Relaxed structures from a DFT study of the reaction O-TaCl4* + H2O → O-TaCl3(OH)* + HCl (co-reactant's ligand exchange; following O-H* + TaCl5 → O-TaCl4* + HCl; the grafted Ta is bonded to one O and one OH of the surface) on α-cristobalite SiO2(101) with 4.9 single silanols per nm²

They can include metastable forms and reference structures, such as a clean host or a free molecule. Learned potentials proposed many of the starting structures, and made any amorphous part.

A slab (Cl4H17O65Si32Ta), relaxed in r2SCAN+rVV10 with the first 40 atoms held:
119
Lattice="12.8567 0 0 -2.0524 12.6918 0 0 0 25" pbc="T T F"
H 7.08 2.814 6
H 3.353 5.987 6
H -0.375 9.16 6
H 8.755 12.333 6
H 1.73 0.184 6.474
H 10.859 3.357 6.474
H 7.132 6.53 6.474
H 3.405 9.703 6.474
O 5.86 1.102 7.332
O 2.133 4.275 7.332
O 11.262 7.448 7.332
O 7.535 10.621 7.332
Si 6.589 2.542 7.355
Si 2.862 5.715 7.355
Si -0.866 8.888 7.355
Si 8.264 12.061 7.355
Si 2.254 0.295 7.843
O 9.267 0.518 7.774
Si 11.383 3.467 7.843
O 5.539 3.691 7.774
Si 7.656 6.64 7.843
O 1.812 6.864 7.774
Si 3.929 9.813 7.843
O 10.941 10.037 7.774
O 0 2.816 7.898
O 9.129 5.989 7.898
O 5.402 9.162 7.898
O 1.675 12.335 7.898
Si 5.232 0.017 8.345
O 2.383 1.84 8.29
Si 1.505 3.19 8.345
O 11.512 5.013 8.29
Si 10.634 6.363 8.345
O 7.785 8.186 8.29
Si 6.907 9.536 8.345
O 4.058 11.358 8.29
O 7.806 2.577 8.414
O 4.078 5.75 8.414
O 0.351 8.923 8.414
O 9.481 12.096 8.414
Si 5.38 4.897 8.846
Si 10.776 11.237 8.849
Si 9.104 1.721 8.852
O 10.411 2.672 8.865
O 6.683 5.849 8.863
Si 1.648 8.064 8.855
O 2.951 9.02 8.863
O -0.775 12.191 8.866
O 5.239 0.625 9.846
O 1.531 3.784 9.847
O 10.68 7.006 9.819
O 6.953 10.171 9.821
O 5.196 4.343 10.349
O 10.541 10.664 10.337
O 8.891 1.173 10.355
O 1.452 7.487 10.351
O 9.276 5.307 11.236
O 5.447 8.54 11.232
Si 4.62 0.4 11.32
Si 0.896 3.562 11.31
Si 10.031 6.74 11.265
Si 6.28 9.929 11.26
O 1.754 11.692 11.333
O 0.105 2.147 11.351
O -0.112 4.777 11.63
O 8.977 7.914 11.594
O 5.295 11.163 11.575
O 3.633 1.63 11.681
Si 9.407 1.339 11.88
Si 5.73 4.569 11.859
Si 1.959 7.669 11.88
Si 11.058 10.802 11.862
O 10.873 0.683 12.032
O -0.322 10.165 11.983
O 7.19 3.919 12.057
O 3.435 7.044 12.066
O 9.553 2.892 12.316
O 5.851 6.13 12.261
O 2.076 9.235 12.274
O -1.671 12.355 12.309
O 5.792 0.4 12.434
Si 12.403 1.04 12.393
O 2.063 3.573 12.432
Si 8.733 4.28 12.37
O 11.193 6.767 12.386
Si 4.962 7.477 12.361
O 7.433 9.898 12.389
Si 1.189 10.581 12.365
Si 3.434 2.803 12.779
O 4.691 3.806 12.83
Si -0.349 5.904 12.777
Si 8.747 9.028 12.751
O 10.03 10.005 12.816
Si 5.073 12.232 12.767
O 8.376 0.566 12.85
O 0.935 6.881 12.85
O 8.997 4.915 13.846
O 5.227 8.094 13.842
O -0.243 1.543 13.932
O 1.265 11.182 13.867
H 8.697 5.816 14.024
H 4.882 8.972 14.052
O 4.901 11.361 14.123
H 12.437 2.462 14.163
O -0.596 5.16 14.199
O 8.511 8.258 14.164
O 3.256 2.188 14.285
H 11.347 5.17 14.507
H 7.607 8.305 14.498
H 4.069 1.913 14.737
H 4.359 11.733 14.834
H 2.305 1.05 14.963
H 0.945 0.28 15.107
O 1.862 0.286 15.422
Cl -1.062 10.102 15.47
Ta 0.971 11.156 15.755
Cl 4.788 0.102 15.999
Cl 2.322 9.322 15.99
Cl 0.569 11.38 18.034

A slab (Cl4H17O65Si32Ta), relaxed in r2SCAN+rVV10 with the first 40 atoms held:
119
Lattice="12.8567 0 0 -2.0524 12.6918 0 0 0 25" pbc="T T F"
H 7.08 2.814 6
H 3.353 5.987 6
H -0.375 9.16 6
H 8.755 12.333 6
H 1.73 0.184 6.474
H 10.859 3.357 6.474
H 7.132 6.53 6.474
H 3.405 9.703 6.474
O 5.86 1.102 7.332
O 2.133 4.275 7.332
O 11.262 7.448 7.332
O 7.535 10.621 7.332
Si 6.589 2.542 7.355
Si 2.862 5.715 7.355
Si -0.866 8.888 7.355
Si 8.264 12.061 7.355
Si 2.254 0.295 7.843
O 9.267 0.518 7.774
Si 11.383 3.467 7.843
O 5.539 3.691 7.774
Si 7.656 6.64 7.843
O 1.812 6.864 7.774
Si 3.929 9.813 7.843
O 10.941 10.037 7.774
O 0 2.816 7.898
O 9.129 5.989 7.898
O 5.402 9.162 7.898
O 1.675 12.335 7.898
Si 5.232 0.017 8.345
O 2.383 1.84 8.29
Si 1.505 3.19 8.345
O 11.512 5.013 8.29
Si 10.634 6.363 8.345
O 7.785 8.186 8.29
Si 6.907 9.536 8.345
O 4.058 11.358 8.29
O 7.806 2.577 8.414
O 4.078 5.75 8.414
O 0.351 8.923 8.414
O 9.481 12.096 8.414
Si 10.775 11.238 8.85
Si 9.108 1.721 8.85
O 10.408 2.678 8.863
Si 5.378 4.891 8.853
O 6.679 5.849 8.863
Si 1.651 8.063 8.852
O 2.95 9.024 8.864
O -0.772 12.186 8.866
O 5.237 0.648 9.833
O 1.531 3.836 9.819
O 10.671 7.013 9.819
O 6.912 10.173 9.828
O 5.2 4.306 10.349
O 1.478 7.472 10.346
O 10.526 10.672 10.341
O 8.941 1.149 10.352
O 0.149 2.126 11.245
O 9.217 5.343 11.214
Si 4.607 0.431 11.3
Si 0.882 3.571 11.267
Si 10.005 6.757 11.259
O 5.485 8.526 11.294
Si 6.28 9.935 11.29
O 1.774 11.702 11.311
O -0.172 4.748 11.607
O 8.985 7.958 11.601
O 3.595 1.632 11.662
O 5.271 11.144 11.652
Si 9.45 1.375 11.875
Si 5.698 4.523 11.877
Si 1.95 7.665 11.884
Si 11.057 10.838 11.86
O -0.326 10.188 11.964
O 10.916 0.752 12.118
O 7.17 3.907 12.113
O 3.426 7.072 12.143
O 9.567 2.94 12.246
O 5.82 6.091 12.232
O 2.051 9.238 12.252
Si 1.186 10.592 12.324
O -1.637 12.39 12.279
O 5.799 0.458 12.394
Si 12.468 1.096 12.384
O 2.051 3.635 12.379
Si 8.712 4.304 12.358
O 11.166 6.763 12.386
Si 4.97 7.452 12.4
O 7.463 9.959 12.389
Si -0.381 5.884 12.747
O 8.394 0.611 12.833
Si 3.365 2.785 12.786
O 4.657 3.756 12.847
O 0.907 6.859 12.818
Si 8.762 9.072 12.757
O 10.048 10.051 12.846
Si 5.078 12.306 12.753
O -0.169 1.781 13.844
O 8.926 4.998 13.818
O 1.284 11.21 13.832
O 5.167 8.067 13.895
H 0.719 1.706 14.223
O 2.975 2.153 14.225
H 9.825 4.949 14.173
O -0.738 5.18 14.17
H 6.084 8.184 14.18
O 8.393 8.346 14.165
O 4.853 11.564 14.195
H 8.747 7.463 14.32
H -0.344 4.32 14.353
H 3.76 10.273 14.618
H 3.595 1.599 14.721
H 4.494 12.136 14.895
O 3.055 9.814 15.141
Cl 0.002 8.934 15.307
H 3.485 9.199 15.745
Ta 1.202 10.871 15.69
Cl 4.714 0.1 16.046
Cl -0.611 12.147 16.213
Cl 1.804 10.096 17.81

A slab (Cl4H17O65Si32Ta), relaxed in r2SCAN+rVV10 with the first 40 atoms held:
119
Lattice="12.8567 0 0 -2.0524 12.6918 0 0 0 25" pbc="T T F"
H 7.08 2.814 6
H 3.353 5.987 6
H -0.375 9.16 6
H 8.755 12.333 6
H 1.73 0.184 6.474
H 10.859 3.357 6.474
H 7.132 6.53 6.474
H 3.405 9.703 6.474
O 5.86 1.102 7.332
O 2.133 4.275 7.332
O 11.262 7.448 7.332
O 7.535 10.621 7.332
Si 6.589 2.542 7.355
Si 2.862 5.715 7.355
Si -0.866 8.888 7.355
Si 8.264 12.061 7.355
Si 2.254 0.295 7.843
O 9.267 0.518 7.774
Si 11.383 3.467 7.843
O 5.539 3.691 7.774
Si 7.656 6.64 7.843
O 1.812 6.864 7.774
Si 3.929 9.813 7.843
O 10.941 10.037 7.774
O 0 2.816 7.898
O 9.129 5.989 7.898
O 5.402 9.162 7.898
O 1.675 12.335 7.898
Si 5.232 0.017 8.345
O 2.383 1.84 8.29
Si 1.505 3.19 8.345
O 11.512 5.013 8.29
Si 10.634 6.363 8.345
O 7.785 8.186 8.29
Si 6.907 9.536 8.345
O 4.058 11.358 8.29
O 7.806 2.577 8.414
O 4.078 5.75 8.414
O 0.351 8.923 8.414
O 9.481 12.096 8.414
Si 5.38 4.895 8.846
Si 10.777 11.239 8.844
Si 9.103 1.718 8.85
O 10.409 2.67 8.865
O 6.683 5.847 8.864
Si 1.65 8.066 8.85
O 2.951 9.022 8.864
O -0.775 12.193 8.866
O 5.248 0.632 9.843
O 1.523 3.79 9.848
O 10.66 6.996 9.83
O 6.966 10.172 9.819
O 8.89 1.14 10.341
O 5.187 4.329 10.343
O 1.457 7.487 10.346
O 10.557 10.656 10.328
O 5.491 8.517 11.225
Si 4.649 0.395 11.322
O 0.126 2.131 11.347
Si 0.911 3.545 11.317
O 9.327 5.273 11.278
Si 10.041 6.724 11.295
Si 6.313 9.911 11.265
O 1.785 11.687 11.327
O 5.309 11.129 11.586
O 3.652 1.612 11.697
O -0.111 4.742 11.678
O 8.989 7.885 11.668
Si 5.751 4.543 11.845
Si 11.097 10.793 11.843
Si 9.432 1.298 11.857
Si 2.001 7.676 11.86
O 10.901 0.638 11.988
O 7.204 3.868 12.006
O 3.466 7.029 12.029
O -0.284 10.147 11.953
O 5.876 6.101 12.241
O 9.587 2.852 12.276
Si 4.997 7.451 12.346
O 2.126 9.238 12.259
O -1.615 12.348 12.283
O 5.827 0.391 12.428
Si 12.421 1.008 12.369
O 2.089 3.565 12.426
Si 8.734 4.227 12.367
O 11.231 6.75 12.394
O 7.467 9.886 12.389
Si 1.221 10.572 12.35
O 8.414 0.529 12.844
Si 3.457 2.793 12.783
O 4.718 3.789 12.832
Si -0.298 5.915 12.777
O 0.973 6.906 12.844
Si 8.788 9.042 12.796
O 10.072 10.019 12.805
Si 5.099 12.209 12.769
O 5.237 8.05 13.834
O 12.607 1.498 13.918
O 8.781 4.849 13.86
O 1.28 11.163 13.858
H 4.956 8.951 14.039
O 4.916 11.352 14.13
H 12.331 2.385 14.17
O -0.525 5.172 14.212
H 9.618 5.162 14.214
O 3.269 2.196 14.297
O 8.641 8.428 14.28
H 7.785 8.052 14.51
H 4.082 1.941 14.758
H 4.377 11.729 14.84
H 2.327 1.04 14.951
H -0.226 5.627 15.003
H 0.957 0.279 15.06
O 1.868 0.275 15.395
Cl -1.059 10.091 15.451
Ta 0.972 11.146 15.741
Cl 4.789 0.084 16.004
Cl 2.314 9.303 15.99
Cl 0.558 11.375 18.021

A slab (Cl4H17O65Si32Ta), relaxed in r2SCAN+rVV10 with the first 40 atoms held:
119
Lattice="12.8567 0 0 -2.0524 12.6918 0 0 0 25" pbc="T T F"
H 7.08 2.814 6
H 3.353 5.987 6
H -0.375 9.16 6
H 8.755 12.333 6
H 1.73 0.184 6.474
H 10.859 3.357 6.474
H 7.132 6.53 6.474
H 3.405 9.703 6.474
O 5.86 1.102 7.332
O 2.133 4.275 7.332
O 11.262 7.448 7.332
O 7.535 10.621 7.332
Si 6.589 2.542 7.355
Si 2.862 5.715 7.355
Si -0.866 8.888 7.355
Si 8.264 12.061 7.355
Si 2.254 0.294 7.843
O 9.266 0.518 7.774
Si 11.383 3.467 7.843
O 5.539 3.691 7.774
Si 7.656 6.64 7.843
O 1.812 6.864 7.774
Si 3.929 9.813 7.843
O 10.942 10.037 7.774
O 0 2.816 7.898
O 9.129 5.989 7.898
O 5.402 9.162 7.898
O 1.675 12.335 7.898
Si 5.232 0.017 8.345
O 2.383 1.84 8.29
Si 1.505 3.19 8.345
O 11.512 5.013 8.29
Si 10.634 6.363 8.345
O 7.785 8.186 8.29
Si 6.907 9.536 8.345
O 4.058 11.358 8.29
O 7.806 2.577 8.414
O 4.078 5.75 8.414
O 0.351 8.923 8.414
O 9.48 12.096 8.414
Si 9.108 1.72 8.849
Si 10.775 11.238 8.848
O 10.408 2.678 8.864
Si 5.378 4.891 8.854
O 6.679 5.849 8.863
Si 1.651 8.063 8.852
O 2.951 9.024 8.864
O -0.773 12.186 8.866
O 5.243 0.651 9.832
O 1.528 3.836 9.821
O 10.663 7.013 9.821
O 6.915 10.174 9.827
O 8.941 1.135 10.345
O 1.48 7.472 10.345
O 10.528 10.664 10.336
O 5.203 4.305 10.35
O 9.227 5.35 11.239
Si 4.619 0.431 11.302
O 0.154 2.137 11.263
Si 0.891 3.578 11.277
Si 10.011 6.764 11.271
O 5.512 8.521 11.308
Si 6.294 9.937 11.292
O 1.79 11.701 11.31
O -0.157 4.756 11.627
O 8.996 7.966 11.625
O 3.606 1.629 11.67
O 5.275 11.139 11.652
Si 11.08 10.836 11.846
Si 9.467 1.362 11.861
Si 5.714 4.514 11.875
Si 1.969 7.668 11.877
O -0.307 10.177 11.943
O 10.93 0.73 12.093
O 7.185 3.89 12.097
O 3.444 7.068 12.126
O 9.591 2.929 12.215
O 5.839 6.082 12.235
O 2.075 9.24 12.247
Si 1.2 10.588 12.319
O -1.606 12.39 12.251
O 5.812 0.456 12.395
Si 12.478 1.083 12.38
O 2.067 3.638 12.383
Si 8.726 4.285 12.36
O 11.182 6.777 12.389
Si 4.987 7.441 12.401
O 7.48 9.978 12.386
Si 5.094 12.307 12.749
O 8.411 0.61 12.829
Si 3.379 2.784 12.791
Si -0.364 5.904 12.755
O 0.932 6.868 12.821
Si 8.779 9.097 12.766
O 10.075 10.062 12.847
O 4.675 3.75 12.85
O 8.93 4.929 13.839
O 1.276 11.204 13.828
O -0.182 1.729 13.858
O 5.164 8.046 13.904
H 0.699 1.647 14.248
O 2.993 2.156 14.232
H 9.827 4.885 14.196
O -0.726 5.232 14.192
H 6.077 8.155 14.204
O 8.396 8.413 14.19
O 4.887 11.564 14.194
H -0.228 4.459 14.472
H 8.884 7.634 14.471
H 3.801 10.302 14.611
H 3.613 1.596 14.72
H 4.582 12.14 14.913
O 3.089 9.822 15.105
Cl 0.07 8.885 15.305
H 3.494 9.095 15.59
Ta 1.233 10.85 15.688
Cl 4.723 0.084 16.039
Cl -0.603 12.09 16.222
Cl 1.84 10.079 17.805

A slab (Cl4H15O64Si32Ta), relaxed in r2SCAN+rVV10 with the first 40 atoms held:
116
Lattice="12.8567 0 0 -2.0524 12.6918 0 0 0 25" pbc="T T F"
H 7.08 2.814 6
H 3.353 5.987 6
H -0.375 9.16 6
H 8.755 12.333 6
H 1.73 0.184 6.474
H 10.859 3.357 6.474
H 7.132 6.53 6.474
H 3.405 9.703 6.474
O 5.86 1.102 7.332
O 2.133 4.275 7.332
O 11.262 7.448 7.332
O 7.535 10.621 7.332
Si 6.589 2.542 7.355
Si 2.862 5.715 7.355
Si -0.866 8.888 7.355
Si 8.264 12.061 7.355
Si 2.254 0.294 7.843
O 9.266 0.518 7.774
Si 11.383 3.467 7.843
O 5.539 3.691 7.774
Si 7.656 6.64 7.843
O 1.812 6.864 7.774
Si 3.929 9.813 7.843
O 10.942 10.037 7.774
O 0 2.816 7.898
O 9.129 5.989 7.898
O 5.402 9.162 7.898
O 1.675 12.335 7.898
Si 5.232 0.017 8.345
O 2.383 1.84 8.29
Si 1.505 3.19 8.345
O 11.512 5.013 8.29
Si 10.634 6.363 8.345
O 7.785 8.186 8.29
Si 6.907 9.536 8.345
O 4.058 11.358 8.29
O 7.806 2.577 8.414
O 4.078 5.75 8.414
O 0.351 8.923 8.414
O 9.48 12.096 8.414
Si 1.65 8.065 8.846
Si 10.774 11.238 8.847
Si 9.107 1.719 8.855
O 10.408 2.674 8.864
Si 5.377 4.894 8.855
O 6.681 5.847 8.864
O 2.95 9.024 8.866
O -0.771 12.185 8.867
O 5.258 0.636 9.841
O 1.505 3.823 9.828
O 10.68 7 9.823
O 6.958 10.172 9.822
O 1.453 7.484 10.339
O 10.533 10.652 10.331
O 8.923 1.149 10.355
O 5.177 4.347 10.362
O 5.527 8.49 11.243
Si 4.641 0.407 11.312
O 0.165 2.122 11.311
Si 0.893 3.569 11.3
O 9.265 5.319 11.259
Si 10.05 6.736 11.279
Si 6.317 9.904 11.27
O 1.784 11.684 11.293
O 9.016 7.929 11.619
O 5.293 11.102 11.608
O 3.637 1.605 11.687
O -0.142 4.749 11.674
Si 11.07 10.817 11.845
Si 9.442 1.33 11.882
Si 5.715 4.522 11.882
Si 1.983 7.647 11.857
O -0.308 10.156 11.944
O 7.186 3.885 12.032
O 3.464 7.042 12.029
O 10.913 0.697 12.068
O 9.551 2.886 12.296
O 5.842 6.078 12.318
O 2.102 9.223 12.256
Si 1.206 10.553 12.27
O -1.62 12.365 12.262
O 5.809 0.37 12.429
Si 12.452 1.058 12.399
O 2.1 3.621 12.371
Si 8.721 4.265 12.368
O 11.216 6.757 12.393
Si 4.991 7.447 12.366
O 7.478 9.91 12.393
O 8.403 0.537 12.836
Si 3.401 2.772 12.796
Si -0.324 5.904 12.808
O 0.965 6.882 12.834
Si 8.793 9.045 12.771
O 10.078 10.025 12.841
Si 5.098 12.213 12.765
O 4.7 3.732 12.86
O 5.213 8.091 13.845
O 1.292 11.174 13.807
O 12.567 1.654 13.898
O 8.961 4.865 13.858
H 8.747 5.787 14.039
H 4.934 9.002 14.006
O 4.915 11.363 14.139
H 0.583 1.872 14.244
O 3.014 2.148 14.24
O 8.559 8.298 14.196
O -0.475 5.3 14.294
H 11.57 4.825 14.496
H 7.653 8.323 14.523
H 3.664 1.659 14.76
H 4.492 11.796 14.892
Cl -0.382 9.201 15.362
Ta 1.097 10.941 15.614
Cl 4.709 0.033 16.052
Cl 2.607 9.545 16.604
Cl -0.499 12.227 16.601

A slab (Cl3H16O65Si32Ta), relaxed in r2SCAN+rVV10 with the first 40 atoms held:
117
Lattice="12.8567 0 0 -2.0524 12.6918 0 0 0 25" pbc="T T F"
H 7.08 2.814 6
H 3.353 5.987 6
H -0.375 9.16 6
H 8.755 12.333 6
H 1.73 0.184 6.474
H 10.859 3.357 6.474
H 7.132 6.53 6.474
H 3.405 9.703 6.474
O 5.86 1.102 7.332
O 2.133 4.275 7.332
O 11.262 7.448 7.332
O 7.535 10.621 7.332
Si 6.589 2.542 7.355
Si 2.862 5.715 7.355
Si -0.866 8.888 7.355
Si 8.264 12.061 7.355
Si 2.254 0.295 7.843
O 9.267 0.518 7.774
Si 11.383 3.467 7.843
O 5.539 3.691 7.774
Si 7.656 6.64 7.843
O 1.812 6.864 7.774
Si 3.929 9.813 7.843
O 10.941 10.037 7.774
O 0 2.816 7.898
O 9.129 5.989 7.898
O 5.402 9.162 7.898
O 1.675 12.335 7.898
Si 5.232 0.017 8.345
O 2.383 1.84 8.29
Si 1.505 3.19 8.345
O 11.512 5.013 8.29
Si 10.634 6.363 8.345
O 7.785 8.186 8.29
Si 6.907 9.536 8.345
O 4.058 11.358 8.29
O 7.806 2.577 8.414
O 4.078 5.75 8.414
O 0.351 8.923 8.414
O 9.481 12.096 8.414
Si 5.375 4.889 8.848
Si 9.106 1.719 8.854
O 10.407 2.675 8.865
O 6.678 5.845 8.864
Si 1.652 8.062 8.85
O 2.949 9.026 8.863
Si 10.785 11.239 8.854
O -0.775 12.199 8.861
O 5.23 0.686 9.814
O 1.518 3.86 9.805
O 10.621 7 9.83
O 6.916 10.186 9.822
O 5.169 4.271 10.325
O 1.481 7.467 10.341
O 8.929 1.142 10.359
O 10.649 10.666 10.361
O 0.044 2.237 11.235
Si 0.832 3.653 11.243
Si 4.555 0.487 11.259
O 9.184 5.401 11.332
Si 9.976 6.815 11.299
O 5.47 8.548 11.272
Si 6.27 9.951 11.278
O 1.717 11.761 11.258
O 3.559 1.695 11.623
O -0.177 4.869 11.562
O 8.984 8.048 11.626
O 5.237 11.161 11.61
Si 5.67 4.514 11.845
Si 9.414 1.381 11.889
Si 1.958 7.698 11.872
Si -1.756 10.927 11.898
O 7.126 3.867 12.078
O 5.824 6.089 12.131
O 3.427 7.092 12.147
O 10.881 0.776 12.163
O 9.514 2.946 12.243
O 2.08 9.284 12.173
O -0.287 10.325 12.226
O -1.634 12.505 12.214
O 5.745 0.477 12.36
Si 12.43 1.179 12.376
O 1.999 3.696 12.356
Si 8.647 4.304 12.403
O 11.163 6.849 12.396
Si 4.989 7.444 12.363
O 7.433 10.007 12.392
Si 1.277 10.66 12.356
Si -0.386 5.966 12.744
Si 5.012 12.326 12.695
O 8.355 0.584 12.845
Si 3.307 2.84 12.758
O 4.609 3.798 12.837
O 0.896 6.955 12.834
Si 8.773 9.171 12.786
O 10.034 10.181 12.845
O -0.177 1.848 13.838
O 5.383 7.977 13.842
O 1.719 11.285 13.812
O 8.729 4.882 13.91
H 0.738 1.834 14.16
O 2.899 2.186 14.178
O -0.703 5.225 14.151
O 4.627 11.617 14.163
H -0.38 4.327 14.279
H 9.589 5.149 14.254
O 8.604 8.523 14.253
H 7.767 8.079 14.43
H 4.691 8.336 14.418
H 3.564 1.643 14.647
H 5.356 11.336 14.731
O 4.789 0.675 15.334
Cl 3.014 9.107 15.484
Ta 2.626 11.451 15.454
H 5.413 1.193 15.851
Cl 0.825 11.371 16.817
Cl 4.317 11.614 17.117

A slab (Cl3H16O65Si32Ta), relaxed in r2SCAN+rVV10 with the first 40 atoms held:
117
Lattice="12.8567 0 0 -2.0524 12.6918 0 0 0 25" pbc="T T F"
H 7.08 2.814 6
H 3.353 5.987 6
H -0.375 9.16 6
H 8.755 12.333 6
H 1.73 0.184 6.474
H 10.859 3.357 6.474
H 7.132 6.53 6.474
H 3.405 9.703 6.474
O 5.86 1.102 7.332
O 2.133 4.275 7.332
O 11.262 7.448 7.332
O 7.535 10.621 7.332
Si 6.589 2.542 7.355
Si 2.862 5.715 7.355
Si -0.866 8.888 7.355
Si 8.264 12.061 7.355
Si 2.254 0.295 7.843
O 9.267 0.518 7.774
Si 11.383 3.467 7.843
O 5.539 3.691 7.774
Si 7.656 6.64 7.843
O 1.812 6.864 7.774
Si 3.929 9.813 7.843
O 10.941 10.037 7.774
O 0 2.816 7.898
O 9.129 5.989 7.898
O 5.402 9.162 7.898
O 1.675 12.335 7.898
Si 5.232 0.017 8.345
O 2.383 1.84 8.29
Si 1.505 3.19 8.345
O 11.512 5.013 8.29
Si 10.634 6.363 8.345
O 7.785 8.186 8.29
Si 6.907 9.536 8.345
O 4.058 11.358 8.29
O 7.806 2.577 8.414
O 4.078 5.75 8.414
O 0.351 8.923 8.414
O 9.481 12.096 8.414
Si 9.104 1.717 8.86
O 10.407 2.673 8.865
Si 5.378 4.893 8.852
O 6.68 5.849 8.863
Si 1.653 8.064 8.852
O 2.95 9.026 8.862
Si 10.782 11.238 8.854
O -0.775 12.196 8.863
O 5.217 0.678 9.817
O 1.502 3.84 9.817
O 10.647 7.001 9.825
O 6.935 10.206 9.81
O 1.488 7.474 10.347
O 8.912 1.148 10.367
O 5.191 4.319 10.351
O 10.611 10.659 10.354
O 5.445 8.543 11.174
Si 6.242 9.95 11.235
Si 4.531 0.494 11.262
O 0.013 2.224 11.262
Si 0.81 3.637 11.254
O 9.189 5.356 11.267
Si 9.968 6.778 11.267
O 1.657 11.789 11.265
O 3.561 1.73 11.608
O -0.194 4.864 11.562
O 8.95 7.995 11.577
O 5.211 11.15 11.569
Si 9.36 1.355 11.915
Si 5.647 4.569 11.886
Si 1.935 7.736 11.884
Si 11.048 10.901 11.898
O 10.835 0.771 12.192
O 7.108 3.953 12.17
O 5.784 6.142 12.214
O 3.41 7.162 12.192
O 2.032 9.323 12.169
O -0.342 10.306 12.212
O -1.702 12.474 12.232
O 9.452 2.919 12.295
O 5.724 0.473 12.358
Si 12.387 1.162 12.399
O 1.969 3.688 12.375
Si 8.658 4.32 12.404
O 11.122 6.829 12.4
Si 4.97 7.524 12.354
O 7.391 9.975 12.373
Si 1.214 10.691 12.37
Si -0.404 5.969 12.735
Si 8.716 9.115 12.728
Si 4.958 12.271 12.7
Si 3.294 2.847 12.765
O 4.574 3.836 12.845
O 0.866 6.968 12.824
O 9.978 10.119 12.828
O 8.302 0.538 12.851
O 5.303 8.245 13.774
O 1.606 11.318 13.823
O -0.204 1.818 13.863
O 8.896 5.004 13.864
O -0.747 5.235 14.145
H 6.214 8.167 14.095
O 8.351 8.386 14.139
O 4.539 11.447 14.091
H 0.71 1.785 14.184
O 2.913 2.174 14.181
H 9.801 4.962 14.202
H 4.937 10.566 14.193
H 8.754 7.531 14.326
H -0.3 4.407 14.351
H 3.599 1.627 14.622
O 4.851 0.662 15.21
Cl 2.898 9.149 15.502
Ta 2.544 11.449 15.471
H 5.49 1.142 15.747
Cl 0.701 11.54 16.787
Cl 4.161 11.657 17.174

A slab (Cl3H16O65Si32Ta), relaxed in r2SCAN+rVV10 with the first 40 atoms held:
117
Lattice="12.8567 0 0 -2.0524 12.6918 0 0 0 25" pbc="T T F"
H 7.08 2.814 6
H 3.353 5.987 6
H -0.375 9.16 6
H 8.755 12.333 6
H 1.73 0.184 6.474
H 10.859 3.357 6.474
H 7.132 6.53 6.474
H 3.405 9.703 6.474
O 5.86 1.102 7.332
O 2.133 4.275 7.332
O 11.262 7.448 7.332
O 7.535 10.621 7.332
Si 6.589 2.542 7.355
Si 2.862 5.715 7.355
Si -0.866 8.888 7.355
Si 8.264 12.061 7.355
Si 2.254 0.295 7.843
O 9.267 0.518 7.774
Si 11.383 3.467 7.843
O 5.539 3.691 7.774
Si 7.656 6.64 7.843
O 1.812 6.864 7.774
Si 3.929 9.813 7.843
O 10.941 10.037 7.774
O 0 2.816 7.898
O 9.129 5.989 7.898
O 5.402 9.162 7.898
O 1.675 12.335 7.898
Si 5.232 0.017 8.345
O 2.383 1.84 8.29
Si 1.505 3.19 8.345
O 11.512 5.013 8.29
Si 10.634 6.363 8.345
O 7.785 8.186 8.29
Si 6.907 9.536 8.345
O 4.058 11.358 8.29
O 7.806 2.577 8.414
O 4.078 5.75 8.414
O 0.351 8.923 8.414
O 9.481 12.096 8.414
Si 5.375 4.887 8.85
Si 1.652 8.066 8.845
Si 9.107 1.721 8.852
O 10.407 2.676 8.863
O 6.677 5.846 8.863
O 2.95 9.026 8.866
Si 10.785 11.239 8.856
O -0.773 12.198 8.861
O 5.225 0.668 9.824
O 1.524 3.873 9.797
O 10.625 7.005 9.827
O 6.909 10.168 9.83
O 5.168 4.265 10.324
O 1.471 7.482 10.342
O 8.935 1.142 10.354
O 10.653 10.671 10.366
O 0.078 2.211 11.207
Si 0.842 3.638 11.232
Si 4.571 0.463 11.279
O 9.171 5.407 11.312
Si 9.973 6.814 11.294
O 5.456 8.556 11.32
Si 6.27 9.952 11.293
O 1.759 11.719 11.293
O 3.555 1.656 11.644
O -0.192 4.832 11.556
O 8.991 8.051 11.628
O 5.252 11.179 11.611
Si 5.674 4.497 11.846
Si 9.434 1.395 11.876
Si 1.945 7.654 11.873
Si -1.753 10.925 11.905
O 10.899 0.783 12.142
O 7.135 3.857 12.067
O 5.821 6.074 12.131
O 9.54 2.962 12.218
O 3.424 7.084 12.151
O -0.283 10.321 12.231
O -1.623 12.499 12.232
O 2.015 3.692 12.335
O 2.05 9.234 12.277
O 5.762 0.479 12.376
Si 12.447 1.179 12.365
Si 8.653 4.306 12.39
O 11.163 6.827 12.391
Si 4.993 7.426 12.396
O 7.438 10.007 12.401
Si 1.275 10.657 12.409
Si -0.403 5.922 12.741
Si 5.045 12.346 12.703
O 8.382 0.608 12.84
Si 3.309 2.823 12.757
O 4.618 3.77 12.834
O 0.894 6.896 12.83
Si 8.776 9.168 12.795
O 10.038 10.178 12.85
O -0.169 1.88 13.814
O 8.739 4.889 13.893
O 5.359 7.905 13.893
H 2.781 9.077 13.947
O 1.737 11.245 13.864
H 0.742 1.864 14.148
O -0.728 5.18 14.144
O 2.851 2.195 14.176
O 4.718 11.637 14.174
H -0.429 4.271 14.262
H 9.602 5.121 14.252
O 8.611 8.517 14.258
H 7.776 8.074 14.448
H 4.691 8.392 14.413
H 3.48 1.69 14.718
H 5.468 11.394 14.734
O 3.223 9.288 14.789
Ta 2.802 11.042 15.449
Cl 4.941 0.688 15.862
Cl 1.106 10.564 16.86
Cl 4.552 10.678 16.971
